Relaxed structures from a DFT study of Ti(OEt)4 adsorbed on α-cristobalite SiO2(101) with 4.9 single silanols per nm²

They can include metastable forms and reference structures, such as a clean host or a free molecule. Learned potentials proposed many of the starting structures, and made any amorphous part.

A slab (C8H36O68Si32Ti), relaxed in r2SCAN+rVV10 with the first 40 atoms held:
145
Lattice="12.8567 0 0 -2.0524 12.6918 0 0 0 32" pbc="T T F"
H 7.08 2.814 5
H 3.353 5.987 5
H -0.375 9.16 5
H 8.755 12.333 5
H 1.73 0.184 5.474
H 10.859 3.357 5.474
H 7.132 6.53 5.474
H 3.405 9.703 5.474
O 5.86 1.102 6.332
O 2.133 4.275 6.332
O 11.262 7.448 6.332
O 7.535 10.621 6.332
Si 6.589 2.542 6.355
Si 2.862 5.715 6.355
Si -0.866 8.888 6.355
Si 8.264 12.061 6.355
Si 2.254 0.294 6.843
O 9.267 0.518 6.773
Si 11.383 3.467 6.843
O 5.539 3.691 6.773
Si 7.656 6.64 6.843
O 1.812 6.864 6.773
Si 3.929 9.813 6.843
O 10.941 10.037 6.773
O 0 2.816 6.898
O 9.129 5.989 6.898
O 5.402 9.162 6.898
O 1.675 12.335 6.898
Si 5.232 0.017 7.345
O 2.383 1.84 7.29
Si 1.505 3.19 7.345
O 11.512 5.013 7.29
Si 10.634 6.363 7.345
O 7.785 8.186 7.29
Si 6.907 9.536 7.345
O 4.058 11.358 7.29
O 7.806 2.577 7.414
O 4.078 5.75 7.414
O 0.351 8.923 7.414
O 9.48 12.096 7.414
Si 9.107 1.721 7.848
Si 1.645 8.063 7.849
Si 10.782 11.239 7.849
O 10.409 2.677 7.863
Si 5.377 4.892 7.853
O 6.681 5.846 7.863
O 2.952 9.015 7.866
O -0.775 12.196 7.864
O 5.265 0.633 8.838
O 1.534 3.835 8.822
O 10.66 7.01 8.821
O 6.91 10.16 8.832
O 8.932 1.151 9.347
O 1.393 7.481 9.333
O 5.191 4.315 9.351
O 10.609 10.664 9.351
O 0.101 2.153 10.229
O 9.214 5.341 10.233
Si 4.615 0.374 10.29
Si 0.877 3.574 10.265
Si 10.004 6.754 10.266
O 5.458 8.516 10.283
Si 6.258 9.92 10.29
O 1.777 11.649 10.264
O 3.593 1.582 10.623
O -0.154 4.763 10.62
O 8.98 7.952 10.617
O 5.28 11.153 10.646
Si 1.934 7.647 10.849
Si 9.417 1.375 10.873
Si 5.673 4.523 10.885
Si -1.752 10.873 10.878
O 3.398 6.993 10.966
O 10.886 0.751 11.124
O 7.148 3.907 11.117
O -0.292 10.245 11.133
O 9.546 2.939 11.251
O 5.789 6.084 11.275
O 2.08 9.205 11.251
O -1.639 12.436 11.264
O 5.755 0.384 11.437
Si 12.435 1.12 11.367
O 2.039 3.582 11.39
Si 8.688 4.301 11.365
O 11.169 6.77 11.385
Si 4.901 7.439 11.37
O 7.453 9.927 11.383
Si 1.264 10.589 11.386
Si 8.786 9.1 11.738
O 8.365 0.614 11.827
Si 3.363 2.723 11.75
O 4.632 3.72 11.831
Si -0.378 5.898 11.755
O 0.905 6.876 11.837
O 10.043 10.106 11.828
Si 5.063 12.272 11.803
O -0.206 1.799 12.837
O 8.872 4.988 12.833
O 4.949 8.086 12.838
O 1.487 11.235 12.866
H 8.138 11.892 13.06
H 0.702 1.768 13.171
O 3.008 2.025 13.181
H 9.779 5.044 13.161
O -0.74 5.194 13.18
H 8.281 7.492 13.231
O 8.636 8.395 13.21
H 2.368 11.124 13.244
H -0.391 4.31 13.335
O 4.833 11.621 13.261
H 3.436 1.186 13.379
H 5.604 7.772 13.511
H 5.601 11.174 13.683
H 6.459 4.843 14.057
H 4.839 5.563 14.134
H 11.094 9.377 14.12
C 8.133 11.674 14.131
O 7.203 10.608 14.355
H 9.141 11.339 14.405
H 8.798 0.544 14.659
H 10.502 1.024 14.695
C 5.697 5.242 14.728
O 6.731 7.426 14.674
C 9.804 0.214 14.922
H -0.5 8.47 14.963
H 10.185 7.265 15.084
C -1.431 9.025 15.098
H 4.283 9.411 15.098
Ti 7.525 9.035 15.271
H 5.366 4.44 15.391
C 6.257 6.39 15.54
C 10.377 8.132 15.728
H -1.229 9.889 15.732
H 9.84 0.013 15.994
O 9.17 8.834 15.953
H 7.091 6.044 16.161
H 5.498 6.806 16.211
C 4.112 9.541 16.17
H 3.24 10.188 16.298
H 5.522 11.151 16.423
H 3.879 8.567 16.603
H 10.724 7.754 16.697
O 6.477 9.36 16.701
C 5.32 10.159 16.848
H 5.137 10.284 17.921

A slab (C8H36O68Si32Ti), relaxed in r2SCAN+rVV10 with the first 40 atoms held:
145
Lattice="12.8567 0 0 -2.0524 12.6918 0 0 0 32" pbc="T T F"
H 7.08 2.814 5
H 3.353 5.987 5
H -0.375 9.16 5
H 8.755 12.333 5
H 1.73 0.184 5.474
H 10.859 3.357 5.474
H 7.132 6.53 5.474
H 3.405 9.703 5.474
O 5.86 1.102 6.332
O 2.133 4.275 6.332
O 11.262 7.448 6.332
O 7.535 10.621 6.332
Si 6.589 2.542 6.355
Si 2.862 5.715 6.355
Si -0.866 8.888 6.355
Si 8.264 12.061 6.355
Si 2.254 0.294 6.843
O 9.267 0.518 6.773
Si 11.383 3.467 6.843
O 5.539 3.691 6.773
Si 7.656 6.64 6.843
O 1.812 6.864 6.773
Si 3.929 9.813 6.843
O 10.941 10.037 6.773
O 0 2.816 6.898
O 9.129 5.989 6.898
O 5.402 9.162 6.898
O 1.675 12.335 6.898
Si 5.232 0.017 7.345
O 2.383 1.84 7.29
Si 1.505 3.19 7.345
O 11.512 5.013 7.29
Si 10.634 6.363 7.345
O 7.785 8.186 7.29
Si 6.907 9.536 7.345
O 4.058 11.358 7.29
O 7.806 2.577 7.414
O 4.078 5.75 7.414
O 0.351 8.923 7.414
O 9.48 12.096 7.414
Si 5.374 4.893 7.847
Si 1.653 8.065 7.85
Si 10.777 11.234 7.85
Si 9.107 1.721 7.853
O 10.408 2.675 7.865
O 6.682 5.843 7.866
O 2.953 9.023 7.862
O -0.776 12.19 7.865
O 5.249 0.644 8.835
O 1.49 3.818 8.833
O 10.687 6.995 8.826
O 6.949 10.182 8.821
O 5.143 4.326 9.34
O 1.487 7.482 9.345
O 10.562 10.626 9.331
O 8.921 1.167 9.361
O 9.281 5.303 10.248
O 5.539 8.466 10.207
Si 4.595 0.405 10.29
O 0.091 2.168 10.327
Si 0.879 3.585 10.309
Si 10.05 6.729 10.277
Si 6.294 9.896 10.26
O 1.738 11.694 10.269
O 8.999 7.916 10.596
O 5.255 11.078 10.617
O 3.604 1.623 10.65
O -0.134 4.784 10.696
Si 5.696 4.505 10.847
Si 9.408 1.335 10.896
Si 1.987 7.71 10.868
Si 11.077 10.817 10.853
O 7.168 3.854 10.963
O -0.313 10.177 11.043
O 10.877 0.71 11.118
O 3.458 7.086 11.107
O 2.114 9.28 11.223
O -1.651 12.382 11.211
Si 8.682 4.277 11.345
O 5.839 6.061 11.263
O 5.77 0.377 11.407
Si 12.432 1.062 11.398
O 9.514 2.886 11.352
O 2.089 3.616 11.379
O 11.195 6.768 11.41
Si 5.006 7.442 11.352
O 7.455 9.908 11.39
Si 1.208 10.612 11.359
Si 8.776 9.037 11.739
O 8.355 0.528 11.825
Si 3.399 2.765 11.787
Si -0.317 5.949 11.818
O 0.942 6.959 11.832
O 10.038 10.043 11.831
Si 5.042 12.21 11.755
O 4.699 3.727 11.852
O 8.802 5.033 12.78
O 5.229 8.15 12.809
O -0.094 1.556 12.902
O 1.28 11.23 12.857
H 6.14 8.13 13.135
H 6.921 2.524 13.199
O 8.44 8.301 13.157
H 4.92 10.543 13.234
H 2.139 11.509 13.191
O 4.794 11.499 13.199
O 3.213 2.127 13.266
O -0.426 5.371 13.316
H 8.772 7.398 13.253
H 7.852 11.64 13.313
H 2.362 1.698 13.418
H 12.176 2.15 13.409
H 8.662 4.431 13.546
H 11.78 4.7 13.563
C 7.089 2.53 14.28
H 9.342 11.796 14.254
C 8.252 11.897 14.299
O 9.996 0.561 14.535
O 8.413 3.035 14.522
H 7.037 1.49 14.624
H 6.127 4.424 14.624
O 11.432 3.118 14.721
H 5.062 3.022 14.757
H 0.531 3.693 14.902
C 6.064 3.392 14.977
Ti 9.888 2.192 15.194
H 7.9 9.969 15.164
H 0.394 1.227 15.397
C 7.658 11.012 15.373
H 6.573 11.126 15.395
C -0.251 3.282 15.545
H 6.218 3.383 16.058
C 0.194 1.974 16.167
H -0.478 4.026 16.314
H 8.058 11.274 16.354
H 1.113 2.135 16.734
H 12.296 1.584 16.852
O 9.739 2.178 16.977
H 8.263 4.397 17.304
H 7.947 1.996 17.953
C 8.914 2.496 18.078
C 8.729 3.994 18.204
H 9.691 4.487 18.348
H 9.383 2.085 18.978
H 8.09 4.227 19.058

A slab (C8H36O68Si32Ti), relaxed in r2SCAN+rVV10 with the first 40 atoms held:
145
Lattice="12.8567 0 0 -2.0524 12.6918 0 0 0 32" pbc="T T F"
H 7.08 2.814 5
H 3.353 5.987 5
H -0.375 9.16 5
H 8.755 12.333 5
H 1.73 0.184 5.474
H 10.859 3.357 5.474
H 7.132 6.53 5.474
H 3.405 9.703 5.474
O 5.86 1.102 6.332
O 2.133 4.275 6.332
O 11.262 7.448 6.332
O 7.535 10.621 6.332
Si 6.589 2.542 6.355
Si 2.862 5.715 6.355
Si -0.866 8.888 6.355
Si 8.264 12.061 6.355
Si 2.254 0.294 6.843
O 9.267 0.518 6.773
Si 11.383 3.467 6.843
O 5.539 3.691 6.773
Si 7.656 6.64 6.843
O 1.812 6.864 6.773
Si 3.929 9.813 6.843
O 10.941 10.037 6.773
O 0 2.816 6.898
O 9.129 5.989 6.898
O 5.402 9.162 6.898
O 1.675 12.335 6.898
Si 5.232 0.017 7.345
O 2.383 1.84 7.29
Si 1.505 3.19 7.345
O 11.512 5.013 7.29
Si 10.634 6.363 7.345
O 7.785 8.186 7.29
Si 6.907 9.536 7.345
O 4.058 11.358 7.29
O 7.806 2.577 7.414
O 4.078 5.75 7.414
O 0.351 8.923 7.414
O 9.48 12.096 7.414
Si 1.646 8.065 7.849
Si 10.784 11.24 7.848
Si 9.106 1.717 7.852
O 10.406 2.675 7.864
Si 5.377 4.891 7.851
O 6.679 5.846 7.865
O 2.954 9.015 7.865
O -0.775 12.199 7.862
O 5.26 0.675 8.812
O 1.542 3.837 8.821
O 10.638 6.993 8.832
O 6.916 10.149 8.844
O 8.929 1.124 9.345
O 5.183 4.297 9.342
O 1.4 7.501 9.341
O 10.629 10.666 9.347
O 0.062 2.186 10.22
O 1.815 11.651 10.222
Si 4.606 0.401 10.252
Si 0.867 3.59 10.258
O 9.192 5.373 10.305
Si 9.996 6.78 10.296
O 5.471 8.511 10.292
Si 6.28 9.916 10.312
O 3.554 1.579 10.597
O -0.141 4.798 10.599
O 9.015 8.007 10.649
O 5.281 11.14 10.662
Si 9.415 1.352 10.874
Si 5.666 4.487 10.874
Si 1.936 7.672 10.857
Si -1.737 10.903 10.872
O 3.398 7.01 10.98
O 10.885 0.734 11.136
O 7.136 3.87 11.112
O -0.269 10.286 11.139
O 9.539 2.923 11.213
O -1.611 12.476 11.226
O 5.78 6.05 11.264
O 2.09 9.228 11.273
O 5.771 0.453 11.365
Si 12.429 1.135 11.356
O 2.023 3.58 11.392
Si 8.674 4.278 11.385
O 11.18 6.779 11.398
Si 4.917 7.416 11.352
O 7.444 9.915 11.435
Si 1.287 10.627 11.37
Si 3.34 2.708 11.739
O 8.372 0.588 11.846
O 4.617 3.698 11.826
Si -0.366 5.911 11.755
O 0.91 6.903 11.846
Si 8.815 9.129 11.811
O 10.055 10.169 11.826
Si 5.033 12.293 11.778
O -0.206 1.814 12.827
O 5.008 8.032 12.842
O 1.537 11.325 12.825
O 8.825 4.859 12.894
H 0.707 1.793 13.148
H 2.459 11.341 13.127
O 2.997 1.986 13.161
H 9.714 5.116 13.168
O -0.679 5.181 13.177
O 4.641 11.682 13.221
H 3.346 1.097 13.29
H -0.417 4.257 13.261
O 8.775 8.498 13.287
H 5.628 7.633 13.484
H 7.924 11.518 13.494
H 7.961 8.167 13.705
H 5.328 11.219 13.755
H 6.082 5.18 13.938
H 3.104 9.301 13.999
H 3.137 6.894 14.555
H 1.482 7.506 14.602
C 7.732 11.397 14.565
O 6.576 10.564 14.694
H 8.695 0.55 14.775
O 6.703 7.617 14.868
C 6.166 5.261 15.023
H 8.124 6.149 14.978
C 2.976 8.982 15.036
H 8.592 10.878 14.998
H 10.433 0.682 15.065
C 2.459 7.563 15.087
C 9.557 0.049 15.218
H 6.522 4.3 15.398
H 5.175 5.452 15.44
C 7.137 6.356 15.398
H 2.287 9.673 15.532
O 4.232 9.092 15.69
Ti 6.001 9.14 15.678
H 2.356 7.222 16.118
H 7.336 12.629 16.291
H 7.236 6.447 16.484
O 6.603 9.169 17.362
H 5.456 7.048 18.563
C 6.111 9.097 18.686
H 5.097 9.514 18.716
H 7.118 7.249 19.146
C 6.111 7.666 19.18
H 6.752 9.724 19.314
H 5.753 7.621 20.211

A slab (C8H36O68Si32Ti), relaxed in r2SCAN+rVV10 with the first 40 atoms held:
145
Lattice="12.8567 0 0 -2.0524 12.6918 0 0 0 32" pbc="T T F"
H 7.08 2.814 5
H 3.353 5.987 5
H -0.375 9.16 5
H 8.755 12.333 5
H 1.73 0.184 5.474
H 10.859 3.357 5.474
H 7.132 6.53 5.474
H 3.405 9.703 5.474
O 5.86 1.102 6.332
O 2.133 4.275 6.332
O 11.262 7.448 6.332
O 7.535 10.621 6.332
Si 6.589 2.542 6.355
Si 2.862 5.715 6.355
Si -0.866 8.888 6.355
Si 8.264 12.061 6.355
Si 2.254 0.294 6.843
O 9.267 0.518 6.773
Si 11.383 3.467 6.843
O 5.539 3.691 6.773
Si 7.656 6.64 6.843
O 1.812 6.864 6.773
Si 3.929 9.813 6.843
O 10.941 10.037 6.773
O 0 2.816 6.898
O 9.129 5.989 6.898
O 5.402 9.162 6.898
O 1.675 12.335 6.898
Si 5.232 0.017 7.345
O 2.383 1.84 7.29
Si 1.505 3.19 7.345
O 11.512 5.013 7.29
Si 10.634 6.363 7.345
O 7.785 8.186 7.29
Si 6.907 9.536 7.345
O 4.058 11.358 7.29
O 7.806 2.577 7.414
O 4.078 5.75 7.414
O 0.351 8.923 7.414
O 9.48 12.096 7.414
Si 5.38 4.894 7.848
Si 10.773 11.236 7.848
Si 9.108 1.72 7.851
O 10.408 2.677 7.864
O 6.681 5.85 7.863
Si 1.65 8.065 7.855
O 2.954 9.019 7.864
O -0.776 12.186 7.866
O 5.242 0.64 8.835
O 1.539 3.805 8.838
O 10.672 7.01 8.82
O 6.93 10.179 8.824
O 5.207 4.321 9.347
O 10.505 10.654 9.329
O 8.935 1.151 9.354
O 1.462 7.492 9.355
O 9.231 5.319 10.21
O 5.484 8.513 10.239
Si 4.588 0.387 10.29
O 0.105 2.122 10.261
Si 0.889 3.54 10.289
Si 10.007 6.74 10.256
Si 6.279 9.922 10.272
O 1.74 11.672 10.259
O -0.133 4.748 10.624
O 8.972 7.926 10.602
O 5.265 11.125 10.634
O 3.606 1.615 10.652
Si 11.054 10.811 10.842
Si 9.428 1.36 10.883
Si 5.687 4.543 10.876
Si 1.94 7.695 10.891
O -0.337 10.158 10.93
O 10.888 0.73 11.136
O 7.159 3.927 11.133
O 3.415 7.08 11.122
O 9.544 2.923 11.272
O 5.809 6.107 11.254
O 2.049 9.253 11.294
O -1.656 12.367 11.251
O 5.772 0.389 11.396
Si 12.447 1.065 11.384
O 2.03 3.547 11.434
Si 8.709 4.3 11.361
O 11.165 6.746 11.385
Si 4.956 7.473 11.371
O 7.446 9.927 11.391
Si 1.159 10.61 11.351
Si -0.369 5.889 11.749
O 8.363 0.601 11.834
Si 3.388 2.741 11.802
O 4.637 3.774 11.825
O 0.9 6.888 11.837
Si 8.755 9.049 11.751
O 10.037 10.031 11.834
Si 5.066 12.271 11.756
O 8.937 5.004 12.819
O 5.141 8.154 12.84
O 1.176 11.276 12.809
O -0.179 1.712 12.863
H 6.453 2.27 13.106
H 9.85 4.982 13.14
H 0.708 1.605 13.231
O -0.731 5.189 13.177
H 6.053 8.244 13.151
O 8.409 8.321 13.166
O 4.938 11.584 13.235
O 3.14 2.093 13.261
H 8.7 7.408 13.269
H 4.559 10.69 13.273
H -0.312 4.343 13.37
H 1.869 10.994 13.463
H 3.877 1.603 13.68
C 6.306 2.196 14.188
O 5.503 1.046 14.446
H 7.205 11.009 14.43
H 5.733 3.078 14.497
H 1.901 8.825 14.502
H 8.24 1.309 14.555
O 2.971 10.563 14.557
H 8.193 3.074 14.668
C 7.644 2.158 14.894
H 0.378 12.413 15.002
C 2.389 9.461 15.25
H 4.197 8.301 15.32
Ti 3.712 12.136 15.313
H 6.546 9.652 15.359
C 7.161 10.554 15.42
H 8.17 10.256 15.711
H 1.618 9.837 15.932
H 7.516 2.084 15.976
C 3.437 8.676 16.008
O 5.264 11.886 16.132
C 0.183 12.546 16.068
H 1.362 0.503 16.177
H 3.646 1.46 16.349
C 6.585 11.517 16.438
H 2.978 7.825 16.515
H -0.061 11.573 16.499
H 7.189 12.431 16.486
O 2.532 12.355 16.66
C 3.429 0.47 16.773
H 3.918 9.305 16.761
H 6.587 11.068 17.438
H 3.22 0.602 17.84

The free adsorbate (C8H20O4Ti), relaxed in r2SCAN+rVV10:
33
C8H20O4Ti
Ti 0.306 -0.179 0.388
C -1.882 -3.154 -1.026
C -0.942 -2.961 0.148
O -0.077 -1.876 -0.08
H -2.498 -2.266 -1.172
H -1.315 -3.331 -1.941
H -2.539 -4.008 -0.852
H -1.512 -2.791 1.071
H -0.334 -3.861 0.3
C 3.913 -0.12 -0.353
C 3.221 -0.68 0.874
O 1.972 -0.062 1.081
H 4.887 -0.593 -0.495
H 4.063 0.956 -0.247
H 3.311 -0.297 -1.246
H 3.082 -1.764 0.77
H 3.833 -0.511 1.768
C -3.094 0.573 0.683
C -2.113 1.072 1.727
O -0.864 0.438 1.615
H -3.255 -0.501 0.794
H -2.711 0.764 -0.322
H -4.057 1.077 0.786
H -1.972 2.155 1.628
H -2.5 0.884 2.735
C 0.112 3.218 -0.655
C 0.68 2.108 -1.519
O 0.219 0.844 -1.104
H -0.979 3.21 -0.695
H 0.463 4.193 -1
H 0.421 3.09 0.385
H 0.384 2.25 -2.565
H 1.777 2.124 -1.482
